Relaxed crystal structures

NaSrBiF6 (P3), relaxed in r2SCAN:
{"group": "P3", "cell": {"a": 6.146, "c": 3.77}, "sites": [["Na", "1a", 0, 0, 0], ["Sr", "1b", "1/3", "2/3", 0.2458], ["Bi", "1c", "2/3", "1/3", 0.7083], ["F", "3d", 0.0697, 0.6912, 0.7438], ["F", "3d", 0.3918, 0.0978, 0.2403]]}

KNaThF6 (P3), relaxed in r2SCAN:
{"group": "P3", "cell": {"a": 6.253, "c": 3.852}, "sites": [["Na", "1a", 0, 0, 0], ["K", "1b", "1/3", "2/3", 0.1654], ["Th", "1c", "2/3", "1/3", 0.6495], ["F", "3d", 0.0348, 0.6933, 0.6613], ["F", "3d", 0.4108, 0.1085, 0.151]]}

KNaThF6 (P-3), relaxed in r2SCAN:
{"group": "P-3", "cell": {"a": 6.232, "c": 7.723}, "sites": [["Na", "1a", 0, 0, 0], ["Na", "1b", 0, 0, 0.5], ["Th", "2d", "1/3", "2/3", 0.1362], ["K", "2d", "1/3", "2/3", 0.6219], ["F", "6g", 0.3904, 0.0798, 0.096], ["F", "6g", 0.1106, 0.7393, 0.3389]]}

KNaThF6 (P-3), relaxed in r2SCAN:
{"group": "P-3", "cell": {"a": 6.289, "c": 7.866}, "sites": [["Na", "2c", 0, 0, 0.234], ["Th", "2d", "1/3", "2/3", 0.1235], ["K", "2d", "1/3", "2/3", 0.6096], ["F", "6g", 0.3875, 0.077, 0.0989], ["F", "6g", 0.1054, 0.7241, 0.3248]]}

KNaTiF6 (P4/nmm), relaxed in r2SCAN:
{"group": "P4/nmm", "origin": 2, "cell": {"a": 5.816, "c": 8.395}, "sites": [["K", "2a", 0.75, 0.25, 0], ["Ti", "2c", 0.25, 0.25, 0.2431], ["Na", "2c", 0.25, 0.25, 0.7239], ["F", "2c", 0.25, 0.25, 0.012], ["F", "2c", 0.25, 0.25, 0.4592], ["F", "8j", 0.4773, 0.4773, 0.2257]]}

K2Na2Zn3F10 (I4/mmm), relaxed in r2SCAN:
{"group": "I4/mmm", "cell": {"a": 4.027, "c": 27.685}, "sites": [["Zn", "2a", 0, 0, 0], ["Zn", "4e", 0, 0, 0.1474], ["K", "4e", 0, 0, 0.4275], ["Na", "4e", 0, 0, 0.2961], ["F", "4c", 0, 0.5, 0], ["F", "4e", 0, 0, 0.0734], ["F", "8g", 0, 0.5, 0.1465], ["F", "4e", 0, 0, 0.2179]]}

KNaPdF6 (P4/nmm), relaxed in r2SCAN:
{"group": "P4/nmm", "origin": 2, "cell": {"a": 5.788, "c": 8.697}, "sites": [["K", "2a", 0.75, 0.25, 0], ["Pd", "2c", 0.25, 0.25, 0.2284], ["Na", "2c", 0.25, 0.25, 0.6966], ["F", "2c", 0.25, 0.25, 0.0061], ["F", "2c", 0.25, 0.25, 0.4459], ["F", "8j", 0.484, 0.484, 0.2207]]}

KNaGeF6 (P4/nmm), relaxed in r2SCAN:
{"group": "P4/nmm", "origin": 2, "cell": {"a": 5.693, "c": 8.453}, "sites": [["K", "2a", 0.75, 0.25, 0], ["Ge", "2c", 0.25, 0.25, 0.2375], ["Na", "2c", 0.25, 0.25, 0.7046], ["F", "2c", 0.25, 0.25, 0.0189], ["F", "2c", 0.25, 0.25, 0.4455], ["F", "8j", 0.4742, 0.4742, 0.2261]]}

KNaVF6 (P4/nmm), relaxed in r2SCAN:
{"group": "P4/nmm", "origin": 2, "cell": {"a": 5.802, "c": 8.319}, "sites": [["K", "2a", 0.75, 0.25, 0], ["V", "2c", 0.25, 0.25, 0.2394], ["Na", "2c", 0.25, 0.25, 0.7227], ["F", "2c", 0.25, 0.25, 0.0148], ["F", "2c", 0.25, 0.25, 0.4511], ["F", "8j", 0.4771, 0.4771, 0.2237]]}

KNaTiF6 (P4/nmm), relaxed in PBEsol:
{"group": "P4/nmm", "origin": 2, "cell": {"a": 5.847, "c": 8.439}, "sites": [["K", "2a", 0.75, 0.25, 0], ["Ti", "2c", 0.25, 0.25, 0.2405], ["Na", "2c", 0.25, 0.25, 0.7212], ["F", "2c", 0.25, 0.25, 0.0113], ["F", "2c", 0.25, 0.25, 0.4555], ["F", "8j", 0.4761, 0.4761, 0.224]]}
